Relaxed surfaces of TiBeSi (Pnma)

Miller indices refer to the conventional cell with roughly a = 5.9 Å, b = 3.6 Å, c = 6.8 Å. A slab's termination, or an adsorbate's site, needn't be the most stable one. Unless it was free, the lattice is the bulk crystal's, which may come from another functional.

A (101) slab (12 Be, 12 Si and 12 Ti atoms), relaxed in r2SCAN:
36
Lattice="3.6252 0 0 0 9.0554 0 0 0 27.1662" pbc="T T F"
Si 0.906 4.364 7.407
Be 2.719 0.105 7.479
Si 0.906 8.088 8.019
Be 2.719 3.429 8.052
Ti 2.719 6.077 8.212
Ti 0.906 1.651 8.297
Be 0.906 6.819 9.92
Si 2.719 2.245 10.007
Ti 0.906 4.208 10.008
Ti 2.719 8.709 9.956
Si 2.719 5.907 10.793
Be 0.906 1.331 10.859
Be 2.719 3.853 11.837
Si 0.906 8.35 11.842
Si 0.906 2.924 12.65
Ti 0.906 5.505 12.72
Be 2.719 7.42 12.652
Ti 2.719 0.963 12.752
Ti 2.719 3.551 14.446
Ti 0.906 8.092 14.414
Be 0.906 1.636 14.514
Si 2.719 6.132 14.516
Si 2.719 0.706 15.324
Be 0.906 5.202 15.329
Be 2.719 7.724 16.307
Si 0.906 3.149 16.373
Ti 0.906 0.346 17.21
Be 2.719 2.236 17.246
Ti 2.719 4.848 17.158
Si 0.906 6.811 17.159
Ti 2.719 7.404 18.869
Ti 0.906 2.979 18.954
Si 2.719 0.968 19.147
Be 0.906 5.626 19.115
Be 0.906 8.951 19.687
Si 2.719 4.692 19.759

A (210) slab (20 Be, 20 Si and 20 Ti atoms), relaxed in r2SCAN:
60
Lattice="6.842 0 0 0 9.3678 0 0 0 25.4847" pbc="T T F"
Si 4.176 0.861 7.277
Si 6.087 5.545 7.277
Ti 5.523 3.082 7.693
Ti 4.741 7.766 7.693
Be 6.297 0.433 7.938
Be 3.966 5.117 7.938
Be 2.977 2.4 8.293
Be 0.444 7.084 8.293
Si 0.755 2.033 8.691
Ti 1.21 4.563 8.737
Si 2.666 6.717 8.691
Ti 2.211 9.247 8.737
Si 4.07 3.677 9.688
Si 6.194 8.361 9.688
Ti 4.702 1.169 9.909
Ti 5.561 5.853 9.909
Be 6.3 3.257 10.113
Be 3.963 7.941 10.113
Be 0.605 0.496 10.697
Be 2.816 5.18 10.697
Ti 2.148 2.594 10.98
Ti 1.273 7.278 10.98
Si 2.789 0.07 11.222
Si 0.632 4.754 11.222
Si 6.23 1.817 11.962
Si 4.033 6.501 11.962
Ti 4.705 3.999 12.193
Ti 5.558 8.683 12.193
Be 4.041 1.443 12.408
Be 6.222 6.127 12.408
Be 0.62 3.241 13.077
Be 2.801 7.925 13.077
Ti 1.284 0.685 13.291
Ti 2.137 5.369 13.291
Si 2.809 2.867 13.523
Si 0.612 7.551 13.523
Si 6.21 4.614 14.262
Si 4.053 9.298 14.262
Ti 5.569 2.09 14.505
Ti 4.694 6.774 14.505
Be 4.026 4.188 14.787
Be 6.237 8.872 14.787
Be 2.879 1.427 15.372
Be 0.542 6.11 15.372
Ti 1.281 3.515 15.575
Ti 2.14 8.199 15.575
Si 0.648 1.007 15.797
Si 2.773 5.691 15.797
Ti 4.631 0.121 16.748
Ti 5.632 4.805 16.748
Si 4.176 2.651 16.794
Si 6.087 7.335 16.794
Be 6.398 2.284 17.191
Be 3.865 6.968 17.191
Be 2.876 4.251 17.547
Be 0.545 8.935 17.547
Ti 2.101 1.602 17.792
Ti 1.32 6.286 17.792
Si 0.755 3.823 18.208
Si 2.666 8.507 18.208

A (112) slab (20 Be, 20 Si and 20 Ti atoms), relaxed in r2SCAN:
60
Lattice="6.952 0 0 -3.1712 9.2243 0 0 0 25.1501" pbc="T T F"
Si 0.761 6.651 7.318
Be 2.376 1.917 7.454
Si 1.245 0.038 7.618
Be -0.229 4.695 7.683
Ti 4.273 3.717 7.821
Ti 2.654 8.267 7.819
Si 4.417 1.194 8.101
Be 2.774 5.819 8.196
Ti -0.149 2.088 8.389
Si 1.779 3.839 8.431
Ti -1.745 6.668 8.36
Be 0.148 8.492 8.452
Si -1.18 4.482 9.67
Be -2.784 9.124 9.683
Be 4.813 2.511 9.946
Ti 2.359 1.62 9.961
Ti 0.785 6.244 9.963
Si 3.227 7.156 10.004
Be 0.881 3.676 10.524
Ti 3.325 4.574 10.542
Si -0.733 8.266 10.526
Ti 1.723 9.208 10.557
Si -0.081 1.731 10.937
Be -1.675 6.315 10.917
Si 3.884 2.401 11.93
Be 2.29 7.052 11.984
Be 2.914 0.455 12.239
Si 1.338 5.092 12.249
Ti -1.11 4.176 12.293
Ti -2.713 8.786 12.284
Be 5.928 1.619 12.911
Ti 1.432 2.513 12.866
Si 4.333 6.206 12.901
Ti -0.171 7.123 12.857
Be 3.381 4.247 13.166
Si 1.787 8.898 13.22
Si 1.971 0.343 14.213
Be 0.394 4.984 14.233
Ti 3.948 2.091 14.593
Si -0.548 3.032 14.624
Ti 2.346 6.725 14.608
Be -2.161 7.623 14.626
Si 2.444 4.143 15.146
Ti 6.483 0.455 15.189
Ti 4.886 5.055 15.187
Be 0.858 8.788 15.204
Be 1.503 2.175 15.467
Si -0.101 6.816 15.48
Be 5.523 2.807 16.698
Si 3.892 7.46 16.719
Ti 0.464 4.631 16.79
Ti -1.131 9.211 16.761
Si 4.425 0.881 17.049
Be 2.898 5.48 16.954
Ti 3.017 3.032 17.331
Ti 1.398 7.582 17.329
Si 0.645 2.037 17.532
Be -1.052 6.604 17.467
Be 6.466 0.158 17.696
Si 4.91 4.648 17.832

A (013) slab (24 Be, 24 Si and 24 Ti atoms), relaxed in r2SCAN:
72
Lattice="5.9319 0 0 0 12.8488 0 0 0 25.0846" pbc="T T F"
Si 4.687 1.673 7.566
Si 1.192 3.989 7.643
Ti 2.985 5.837 7.555
Si 4.211 8.097 7.566
Si 1.774 10.414 7.643
Ti 5.913 12.261 7.555
Be 1.071 1.747 7.656
Be 4.84 3.924 7.75
Be 1.895 8.171 7.656
Be 4.057 10.348 7.75
Ti 5.927 6.191 8.138
Ti 2.971 12.615 8.138
Ti 2.957 2.722 9.167
Ti 0.009 9.146 9.167
Be 1.766 5.021 9.593
Si 4.195 5.022 9.626
Be 1.2 11.445 9.593
Si 4.703 11.447 9.626
Si 1.206 0.802 9.659
Be 4.76 0.812 9.655
Si 1.76 7.226 9.659
Be 4.138 7.237 9.655
Ti 0.008 3.138 9.996
Ti 2.958 9.563 9.996
Ti 0.007 6.063 11.232
Ti 2.959 12.488 11.232
Be 1.775 1.958 11.524
Si 4.168 1.977 11.52
Be 1.191 8.383 11.524
Si 4.73 8.401 11.52
Si 1.779 4.149 11.594
Be 4.163 4.17 11.64
Si 1.187 10.574 11.594
Be 4.735 10.595 11.64
Ti 5.926 0.086 11.946
Ti 2.972 6.51 11.946
Ti 0.006 2.983 13.138
Ti 2.96 9.407 13.138
Be 1.197 5.322 13.445
Be 1.769 11.747 13.445
Si 4.745 5.344 13.491
Si 4.153 11.768 13.491
Si 1.764 1.092 13.565
Be 4.157 1.11 13.56
Si 1.202 7.516 13.565
Be 4.741 7.535 13.56
Ti 2.973 3.429 13.852
Ti 5.925 9.854 13.852
Ti 2.974 6.355 15.089
Ti 5.924 12.779 15.089
Be 1.172 2.256 15.429
Si 4.726 2.266 15.425
Be 1.794 8.681 15.429
Si 4.172 8.691 15.425
Si 1.229 4.471 15.458
Be 4.732 4.472 15.491
Si 1.737 10.895 15.458
Be 4.165 10.897 15.491
Ti 2.975 0.347 15.918
Ti 5.923 6.771 15.918
Ti 2.961 3.302 16.946
Ti 0.005 9.727 16.946
Be 1.874 5.569 17.335
Be 1.091 11.994 17.335
Be 4.861 1.321 17.428
Si 4.158 5.504 17.442
Be 4.037 7.746 17.428
Si 4.74 11.928 17.442
Si 1.245 1.395 17.519
Ti 0.019 3.656 17.53
Si 1.721 7.82 17.519
Ti 2.947 10.081 17.53

A (010) slab (12 Be, 12 Si and 12 Ti atoms), relaxed in r2SCAN:
36
Lattice="5.9319 0 0 0 6.842 0 0 0 23.763" pbc="T T F"
Si 1.765 0.462 7.22
Si 4.731 2.959 7.22
Be 4.08 0.57 7.266
Be 1.114 2.851 7.266
Ti 2.96 4.853 7.467
Ti 5.926 5.41 7.467
Ti 0 1.3 9.074
Ti 2.966 2.121 9.074
Si 1.223 4.004 9.157
Be 4.736 4.028 9.171
Be 1.77 6.235 9.171
Si 4.189 6.259 9.157
Si 1.756 0.612 10.965
Be 4.149 0.623 10.969
Be 1.183 2.798 10.969
Si 4.722 2.809 10.965
Ti 2.963 4.722 10.977
Ti 5.929 5.541 10.977
Ti 0.003 1.301 12.786
Ti 2.969 2.12 12.786
Si 1.21 4.033 12.798
Be 4.748 4.044 12.794
Be 1.782 6.219 12.794
Si 4.176 6.23 12.798
Si 1.743 0.583 14.606
Be 4.162 0.607 14.592
Be 1.196 2.814 14.592
Si 4.709 2.838 14.606
Ti 2.966 4.721 14.689
Ti 0 5.542 14.689
Ti 0.006 1.432 16.296
Ti 2.972 1.989 16.296
Si 1.201 3.883 16.543
Be 4.818 3.991 16.497
Be 1.852 6.272 16.497
Si 4.167 6.38 16.543

A (100) slab (16 Be, 16 Si and 16 Ti atoms), relaxed in r2SCAN:
48
Lattice="3.6252 0 0 0 13.684 0 0 0 26.5802" pbc="T T F"
Ti 2.719 2.24 7.489
Ti 0.906 4.709 7.535
Si 0.906 0.617 8.431
Si 0.906 7.314 8.446
Be 2.719 6.185 8.551
Be 2.719 13.085 8.627
Be 0.906 2.777 9.149
Be 0.906 9.571 9.113
Si 2.719 4.049 9.188
Si 2.719 10.814 9.181
Ti 2.719 1.309 10.318
Ti 2.719 8.133 10.255
Ti 0.906 12.364 10.269
Ti 0.906 5.518 10.407
Si 0.906 2.84 11.55
Si 0.906 9.664 11.494
Be 2.719 10.907 11.527
Be 2.719 4.05 11.594
Be 0.906 0.634 12.079
Si 2.719 6.271 12.111
Be 0.906 7.491 12.061
Si 2.719 13.098 12.067
Ti 2.719 2.113 13.309
Ti 0.906 4.722 13.322
Ti 2.719 8.962 13.258
Ti 0.906 11.571 13.272
Si 0.906 0.587 14.513
Be 2.719 6.193 14.519
Si 0.906 7.413 14.47
Be 2.719 13.05 14.501
Be 0.906 9.634 14.986
Si 2.719 10.844 15.03
Be 0.906 2.777 15.053
Si 2.719 4.02 15.087
Ti 2.719 8.166 16.173
Ti 2.719 1.32 16.311
Ti 0.906 5.551 16.325
Ti 0.906 12.375 16.262
Si 0.906 2.87 17.4
Si 0.906 9.635 17.392
Be 2.719 10.907 17.432
Be 2.719 4.113 17.467
Be 0.906 0.599 17.953
Be 0.906 7.499 18.03
Si 2.719 6.37 18.134
Si 2.719 13.067 18.149
Ti 2.719 8.975 19.045
Ti 0.906 11.444 19.091

A (012) slab (20 Be, 20 Si and 20 Ti atoms), relaxed in r2SCAN:
60
Lattice="5.9319 0 0 0 9.969 0 0 0 26.8254" pbc="T T F"
Si 4.142 1.655 7.417
Be 1.899 1.765 7.455
Ti 2.974 9.325 7.699
Si 1.18 7.498 8.128
Be 4.838 7.461 8.24
Ti 5.915 9.785 8.193
Be 1.129 5.247 8.479
Si 4.741 5.223 8.512
Ti 5.922 2.886 8.857
Ti 2.991 3.394 9.318
Si 1.757 1.071 9.51
Be 4.134 1.064 9.541
Ti 2.971 6.527 9.843
Be 1.756 8.86 9.857
Si 4.202 8.867 9.885
Ti 0.01 7.092 10.607
Si 1.215 4.746 10.668
Be 4.749 4.759 10.711
Be 1.203 2.594 11.091
Si 4.709 2.595 11.116
Ti 0.009 0.245 11.267
Ti 2.969 0.803 11.874
Si 1.775 8.391 11.988
Be 4.167 8.424 12.027
Be 1.771 6.224 12.315
Si 4.163 6.253 12.331
Ti 2.957 3.904 12.479
Ti 5.927 4.486 13.094
Si 1.185 2.096 13.213
Be 4.735 2.126 13.246
Be 1.197 9.902 13.58
Si 4.747 9.932 13.613
Ti 0.005 7.543 13.731
Ti 2.975 8.125 14.347
Si 1.769 5.775 14.494
Be 4.161 5.804 14.511
Be 1.765 3.605 14.799
Si 4.157 3.637 14.837
Ti 2.963 1.256 14.952
Ti 5.923 1.815 15.559
Si 1.223 9.433 15.709
Be 4.729 9.434 15.735
Be 1.183 7.269 16.115
Ti 5.922 4.936 16.219
Si 4.717 7.282 16.158
Si 1.73 3.161 16.94
Be 4.176 3.168 16.968
Ti 2.961 5.501 16.982
Be 1.798 0.995 17.285
Si 4.175 0.988 17.316
Ti 2.94 8.635 17.507
Ti 0.01 9.143 17.969
Si 1.191 6.805 18.313
Be 4.803 6.782 18.346
Ti 0.017 2.243 18.632
Be 1.094 4.568 18.586
Si 4.752 4.53 18.698
Ti 2.958 2.703 19.126
Be 4.033 0.294 19.371
Si 1.79 0.404 19.409

A (011) slab (16 Be, 16 Si and 16 Ti atoms), relaxed in r2SCAN:
48
Lattice="5.9319 0 0 0 7.7431 0 0 0 26.5098" pbc="T T F"
Be 1.906 0.88 7.318
Si 4.129 0.877 7.347
Si 4.769 4.748 7.347
Be 1.06 4.752 7.318
Ti 5.91 2.503 8.32
Ti 2.988 6.375 8.32
Ti 2.993 3.148 8.583
Ti 5.905 7.02 8.583
Si 1.748 0.966 9.483
Be 4.142 0.978 9.542
Si 1.218 4.838 9.483
Be 4.756 4.849 9.542
Be 1.205 2.909 10.545
Be 1.761 6.781 10.545
Si 4.699 2.919 10.573
Si 4.199 6.79 10.573
Ti 0.009 0.738 11.455
Ti 2.956 4.609 11.455
Ti 2.966 1.455 11.85
Ti 0 5.327 11.85
Si 1.196 3.122 12.728
Be 4.734 3.155 12.749
Si 1.77 6.994 12.728
Be 4.164 7.026 12.749
Be 1.198 1.194 13.761
Si 4.736 1.226 13.782
Be 1.768 5.066 13.761
Si 4.162 5.098 13.782
Ti 2.966 2.893 14.66
Ti 0 6.765 14.66
Ti 5.922 3.611 15.054
Ti 2.975 7.482 15.054
Si 1.233 1.43 15.937
Si 1.733 5.302 15.937
Be 4.727 1.439 15.965
Be 4.171 5.311 15.965
Be 1.79 3.371 16.967
Si 4.184 3.382 17.027
Be 1.176 7.242 16.967
Si 4.714 7.254 17.027
Ti 2.939 1.2 17.927
Ti 0.027 5.072 17.927
Ti 0.022 1.845 18.19
Ti 2.944 5.717 18.19
Si 1.803 3.472 19.162
Be 4.026 3.469 19.192
Si 1.163 7.343 19.162
Be 4.872 7.34 19.192

A (301) slab (24 Be, 24 Si and 24 Ti atoms), relaxed in r2SCAN:
72
Lattice="3.6252 0 0 0 21.366 0 0 0 24.9629" pbc="T T F"
Si 2.719 3.501 7.543
Ti 2.719 7.836 7.462
Be 0.906 14.311 7.546
Ti 0.906 18.549 7.506
Be 0.906 2.266 7.689
Si 2.719 13.139 7.692
Si 0.906 21.286 7.675
Be 2.719 10.831 7.808
Si 0.906 9.614 7.934
Be 2.719 20.216 8.061
Ti 0.906 5.286 8.156
Ti 2.719 15.968 8.197
Ti 2.719 1.209 9.195
Be 0.906 7.71 9.185
Ti 0.906 11.974 9.208
Si 2.719 18.324 9.244
Si 2.719 6.509 9.59
Be 0.906 17.156 9.622
Be 2.719 4.261 9.731
Si 0.906 14.924 9.765
Si 0.906 3.042 9.948
Ti 2.719 9.424 9.947
Be 2.719 13.717 10.004
Ti 0.906 20.087 10.047
Be 0.906 1.105 11.108
Si 2.719 11.757 11.132
Ti 0.906 5.359 11.161
Ti 2.719 16.049 11.208
Si 0.906 8.295 11.533
Be 0.906 10.579 11.469
Si 2.719 21.298 11.485
Be 2.719 19.026 11.594
Ti 2.719 2.848 11.874
Be 2.719 7.128 11.898
Ti 0.906 13.54 11.932
Si 0.906 17.865 11.918
Si 2.719 5.148 13.045
Ti 2.719 9.472 13.03
Be 0.906 15.885 13.065
Ti 0.906 20.165 13.088
Be 0.906 3.987 13.369
Si 2.719 14.718 13.43
Si 0.906 1.715 13.478
Be 2.719 12.434 13.494
Ti 0.906 6.964 13.754
Si 0.906 11.256 13.831
Ti 2.719 17.654 13.802
Be 2.719 0.542 13.854
Ti 2.719 2.926 14.916
Be 0.906 9.296 14.959
Ti 0.906 13.589 15.016
Si 2.719 19.971 15.015
Si 2.719 8.089 15.198
Be 0.906 18.752 15.232
Be 2.719 5.857 15.341
Si 0.906 16.504 15.373
Si 0.906 4.689 15.719
Ti 0.906 0.438 15.768
Ti 2.719 11.039 15.755
Be 2.719 15.303 15.778
Ti 0.906 7.045 16.766
Ti 2.719 17.727 16.806
Be 0.906 2.797 16.902
Si 2.719 13.399 17.028
Be 0.906 12.182 17.155
Si 2.719 1.727 17.288
Si 0.906 9.874 17.271
Be 2.719 20.747 17.274
Be 2.719 8.702 17.417
Si 0.906 19.512 17.42
Ti 2.719 4.464 17.457
Ti 0.906 15.177 17.501

A (201) slab (16 Be, 16 Si and 16 Ti atoms), relaxed in r2SCAN with the first 20 atoms held:
48
Lattice="3.6252 0 0 0 14.9144 0 0 0 25.2453" pbc="T T F"
Be 0.906 7.565 10.58
Be 2.719 13.627 10.573
Si 2.719 6.441 11.082
Ti 2.719 9.42 11.077
Ti 2.719 1.169 11.421
Be 2.719 4.203 11.425
Si 0.906 3.068 11.903
Si 2.719 11.846 11.971
Be 0.906 10.711 12.449
Ti 0.906 13.745 12.453
Ti 0.906 5.494 12.797
Si 0.906 8.474 12.793
Be 0.906 1.288 13.301
Be 2.719 7.349 13.294
Si 2.719 0.163 13.803
Ti 2.719 3.143 13.798
Ti 2.719 9.806 14.143
Be 2.719 12.84 14.147
Si 0.906 11.705 14.625
Si 2.719 5.569 14.692
Si 0.906 5.925 7.322
Ti 0.906 3.201 7.452
Be 2.719 4.911 7.799
Be 0.906 13.892 8.007
Si 2.719 12.76 8.35
Ti 2.719 0.701 8.451
Ti 2.719 7.374 8.668
Be 2.719 10.488 8.763
Si 0.906 9.295 9.095
Si 2.719 3.182 9.204
Be 0.906 2.063 9.716
Ti 0.906 5.055 9.797
Ti 0.906 11.786 10
Si 0.906 14.784 10.127
Be 0.906 4.398 15.097
Ti 0.906 7.482 15.234
Si 0.906 2.19 15.506
Ti 0.906 14.179 15.491
Be 2.719 1.045 16.062
Be 0.906 9.974 16.15
Ti 2.719 11.736 16.488
Si 2.719 8.9 16.588
Ti 2.719 3.582 16.777
Be 2.719 6.596 16.864
Si 0.906 5.408 17.184
Si 2.719 14.185 17.541
Be 0.906 13.002 17.706
Ti 0.906 1.119 17.778

A (111) slab (16 Be, 16 Si and 16 Ti atoms), relaxed in r2SCAN with the first 18 atoms held:
48
Lattice="6.952 0 0 1.8904 7.5088 0 0 0 25.7523" pbc="T T F"
Si 6.854 0.797 11.369
Si 1.348 4.426 11.648
Ti 6.777 6.513 11.57
Ti 5.846 3.544 11.934
Si 4.323 5.632 11.857
Si 3.879 1.751 12.136
Be 3.389 3.87 12.765
Ti 1.425 2.118 12.987
Be 4.813 7.504 13.032
Be 5.92 1.28 13.291
Ti 2.356 6.665 13.336
Be 7.344 4.913 13.558
Si 6.854 7.032 14.187
Ti 4.887 5.239 14.389
Si 6.41 3.151 14.466
Si 2.433 4.357 14.675
Ti 3.956 2.27 14.753
Si 1.989 0.477 14.955
Be 6.81 2.723 7.496
Ti 5.153 4.625 7.512
Be 2.782 3.764 7.615
Ti 4.301 1.762 7.795
Be 4.292 7.407 7.962
Si 1.793 2.023 8.386
Si 3.093 5.701 8.615
Ti 6.779 0.366 8.842
Si 6.294 6.89 8.813
Ti 7.678 4.732 9.152
Si 5.744 3.045 9.387
Be 5.233 5.234 9.919
Be 4.797 1.231 10.2
Ti 3.306 3.404 10.17
Be 0.874 2.528 10.432
Ti 2.356 0.425 10.504
Be 2.312 6.159 10.704
Be 1.514 2.585 15.569
Ti 6.498 0.888 15.756
Be 2.926 6.249 15.862
Ti 7.449 5.299 16.094
Be 5.958 7.477 16.223
Be 5.473 3.63 16.542
Ti 2.974 4.026 17.127
Si 4.878 5.766 17.087
Si 4.425 1.849 17.434
Ti 1.973 0.912 17.46
Si 7.56 3.062 17.542
Si 1.847 6.659 17.742
Be 6.477 1.284 18.221

A (210) slab (16 Be, 16 Si and 16 Ti atoms), relaxed in r2SCAN:
48
Lattice="6.842 0 0 0 9.3678 0 0 0 23.1891" pbc="T T F"
Si 4.182 0.867 7.284
Si 6.081 5.551 7.284
Ti 5.523 3.09 7.696
Ti 4.74 7.773 7.696
Be 6.304 0.429 7.954
Be 3.959 5.113 7.954
Be 2.984 2.414 8.297
Be 0.437 7.098 8.297
Si 0.758 2.042 8.681
Ti 1.208 4.571 8.74
Si 2.663 6.726 8.681
Ti 2.213 9.254 8.74
Si 4.086 3.675 9.702
Si 6.177 8.359 9.702
Ti 4.698 1.171 9.915
Ti 5.565 5.855 9.915
Be 6.304 3.252 10.123
Be 3.959 7.936 10.123
Be 0.59 0.501 10.69
Be 2.831 5.185 10.69
Ti 2.145 2.583 10.945
Ti 1.276 7.267 10.945
Si 2.782 0.071 11.222
Si 0.639 4.755 11.222
Si 6.203 1.807 11.967
Si 4.06 6.491 11.967
Ti 4.697 3.979 12.244
Ti 5.566 8.663 12.244
Be 4.011 1.377 12.499
Be 6.252 6.061 12.499
Be 0.538 3.31 13.066
Be 2.883 7.994 13.066
Ti 1.277 0.707 13.274
Ti 2.144 5.391 13.274
Si 2.756 2.887 13.488
Si 0.665 7.571 13.488
Ti 5.634 1.992 14.449
Ti 4.629 6.675 14.449
Si 6.084 4.52 14.508
Si 4.179 9.204 14.508
Be 3.858 4.148 14.892
Be 6.405 8.832 14.892
Be 2.883 1.449 15.235
Be 0.538 6.133 15.235
Ti 1.319 3.473 15.494
Ti 2.102 8.156 15.494
Si 0.761 1.011 15.905
Si 2.66 5.695 15.905

A (210) slab with Cl added as an adsorbate (16 Be, 1 Cl, 16 Si and 16 Ti atoms), relaxed in r2SCAN with the first 24 atoms held:
49
Lattice="6.842 0 0 0 9.3678 0 0 0 23.1891" pbc="T T F"
Si 4.182 0.867 6.034
Si 6.081 5.551 6.034
Ti 5.523 3.09 6.446
Ti 4.74 7.773 6.446
Be 6.304 0.429 6.704
Be 3.959 5.113 6.704
Be 2.984 2.414 7.047
Be 0.437 7.098 7.047
Si 0.758 2.042 7.431
Si 2.663 6.726 7.431
Ti 1.208 4.571 7.49
Ti 2.213 9.254 7.49
Si 4.086 3.675 8.452
Si 6.177 8.359 8.452
Ti 4.698 1.171 8.665
Ti 5.565 5.855 8.665
Be 6.304 3.252 8.873
Be 3.959 7.936 8.873
Be 0.59 0.501 9.44
Be 2.831 5.185 9.44
Ti 2.145 2.583 9.695
Ti 1.276 7.267 9.695
Si 2.782 0.071 9.972
Si 0.639 4.755 9.972
Si 6.21 1.806 10.725
Si 4.047 6.487 10.715
Ti 4.698 3.979 11.005
Ti 5.554 8.673 10.976
Be 4.023 1.395 11.232
Be 6.24 6.083 11.215
Be 0.562 3.294 11.809
Be 2.851 7.978 11.802
Ti 1.296 0.712 12.044
Ti 2.112 5.401 12.031
Si 2.755 2.896 12.224
Si 0.632 7.583 12.233
Ti 5.634 2.029 13.227
Si 6.154 4.578 13.184
Ti 4.634 6.686 13.199
Si 4.143 9.18 13.193
Be 3.887 4.276 13.569
Be 6.36 8.866 13.605
Be 0.548 6.167 14.014
Be 2.872 1.391 14.104
Ti 1.322 3.469 14.233
Ti 2.062 8.176 14.222
Si 2.654 5.762 14.649
Si 0.71 0.995 14.68
Cl 4.079 2.542 15.296

A (210) slab with Cl added as an adsorbate (16 Be, 1 Cl, 16 Si and 16 Ti atoms), relaxed in r2SCAN with the first 24 atoms held:
49
Lattice="6.842 0 0 0 9.3678 0 0 0 23.1891" pbc="T T F"
Si 4.182 0.867 6.034
Si 6.081 5.551 6.034
Ti 5.523 3.09 6.446
Ti 4.74 7.773 6.446
Be 6.304 0.429 6.704
Be 3.959 5.113 6.704
Be 2.984 2.414 7.047
Be 0.437 7.098 7.047
Si 0.758 2.042 7.431
Si 2.663 6.726 7.431
Ti 1.208 4.571 7.49
Ti 2.213 9.254 7.49
Si 4.086 3.675 8.452
Si 6.177 8.359 8.452
Ti 4.698 1.171 8.665
Ti 5.565 5.855 8.665
Be 6.304 3.252 8.873
Be 3.959 7.936 8.873
Be 0.59 0.501 9.44
Be 2.831 5.185 9.44
Ti 2.145 2.583 9.695
Ti 1.276 7.267 9.695
Si 2.782 0.071 9.972
Si 0.639 4.755 9.972
Si 6.203 1.81 10.711
Si 4.062 6.498 10.721
Ti 4.704 3.99 10.985
Ti 5.574 8.665 11.011
Be 4.006 1.367 11.252
Be 6.267 6.079 11.253
Be 0.542 3.306 11.806
Be 2.885 7.99 11.844
Ti 1.278 0.715 12.008
Ti 2.153 5.379 12.004
Si 2.757 2.891 12.213
Si 0.685 7.575 12.281
Ti 5.61 1.998 13.183
Ti 4.658 6.679 13.2
Si 6.098 4.521 13.254
Si 4.166 9.21 13.265
Be 3.875 4.132 13.612
Be 6.41 8.878 13.622
Be 2.9 1.493 13.982
Be 0.572 6.112 13.996
Ti 1.345 3.495 14.239
Ti 2.148 8.177 14.473
Si 0.73 1.093 14.581
Si 2.678 5.662 14.6
Cl 2.571 8.536 16.646

A (210) slab with OH added as an adsorbate (16 Be, 1 H, 1 O, 16 Si and 16 Ti atoms), relaxed in r2SCAN with the first 24 atoms held:
50
Lattice="6.842 0 0 0 9.3678 0 0 0 23.1891" pbc="T T F"
Si 4.182 0.867 6.034
Si 6.081 5.551 6.034
Ti 5.523 3.09 6.446
Ti 4.74 7.773 6.446
Be 6.304 0.429 6.704
Be 3.959 5.113 6.704
Be 2.984 2.414 7.047
Be 0.437 7.098 7.047
Si 0.758 2.042 7.431
Si 2.663 6.726 7.431
Ti 1.208 4.571 7.49
Ti 2.213 9.254 7.49
Si 4.086 3.675 8.452
Si 6.177 8.359 8.452
Ti 4.698 1.171 8.665
Ti 5.565 5.855 8.665
Be 6.304 3.252 8.873
Be 3.959 7.936 8.873
Be 0.59 0.501 9.44
Be 2.831 5.185 9.44
Ti 2.145 2.583 9.695
Ti 1.276 7.267 9.695
Si 2.782 0.071 9.972
Si 0.639 4.755 9.972
Si 6.213 1.796 10.723
Si 4.064 6.476 10.719
Ti 4.701 3.976 10.99
Ti 5.566 8.652 11
Be 4.019 1.398 11.229
Be 6.247 6.062 11.266
Be 0.549 3.303 11.815
Be 2.88 7.979 11.785
Ti 1.3 0.71 12.053
Ti 2.118 5.397 12.052
Si 2.76 2.898 12.237
Si 0.709 7.591 12.174
Ti 5.65 1.962 13.217
Si 6.081 4.471 13.233
Ti 4.608 6.699 13.215
Si 4.122 9.265 13.167
Be 3.866 4.153 13.651
Be 6.381 8.771 13.755
Be 2.884 1.486 14.018
Be 0.444 6.16 14.086
Ti 1.326 3.474 14.234
Ti 2.144 8.146 14.196
Si 0.782 1.029 14.692
Si 2.653 5.689 14.695
O 6.218 7.311 14.675
H 5.917 7.351 15.592

A (210) slab with OH added as an adsorbate (16 Be, 1 H, 1 O, 16 Si and 16 Ti atoms), relaxed in r2SCAN with the first 24 atoms held:
50
Lattice="6.842 0 0 0 9.3678 0 0 0 23.1891" pbc="T T F"
Si 4.182 0.867 6.034
Si 6.081 5.551 6.034
Ti 5.523 3.09 6.446
Ti 4.74 7.773 6.446
Be 6.304 0.429 6.704
Be 3.959 5.113 6.704
Be 2.984 2.414 7.047
Be 0.437 7.098 7.047
Si 0.758 2.042 7.431
Si 2.663 6.726 7.431
Ti 1.208 4.571 7.49
Ti 2.213 9.254 7.49
Si 4.086 3.675 8.452
Si 6.177 8.359 8.452
Ti 4.698 1.171 8.665
Ti 5.565 5.855 8.665
Be 6.304 3.252 8.873
Be 3.959 7.936 8.873
Be 0.59 0.501 9.44
Be 2.831 5.185 9.44
Ti 2.145 2.583 9.695
Ti 1.276 7.267 9.695
Si 2.782 0.071 9.972
Si 0.639 4.755 9.972
Si 6.209 1.8 10.706
Si 4.054 6.48 10.748
Ti 4.703 3.98 10.971
Ti 5.572 8.661 10.987
Be 4.022 1.403 11.212
Be 6.243 6.087 11.245
Be 0.585 3.269 11.789
Be 2.87 7.983 11.813
Ti 1.32 0.735 12.006
Ti 2.084 5.391 12.062
Si 2.792 2.899 12.245
Si 0.681 7.593 12.229
Si 6.138 4.477 13.136
Ti 5.628 2.008 13.189
Si 4.14 9.255 13.194
Ti 4.655 6.705 13.32
Be 6.405 9.02 13.439
Be 3.881 4.209 13.615
Be 2.86 1.461 14.001
Ti 1.332 3.464 14.225
Be 0.418 6.141 14.202
Ti 2.125 8.168 14.213
Si 0.746 1.012 14.668
Si 2.634 5.697 14.694
O 6.007 6.789 14.929
H 6.085 7.567 15.491
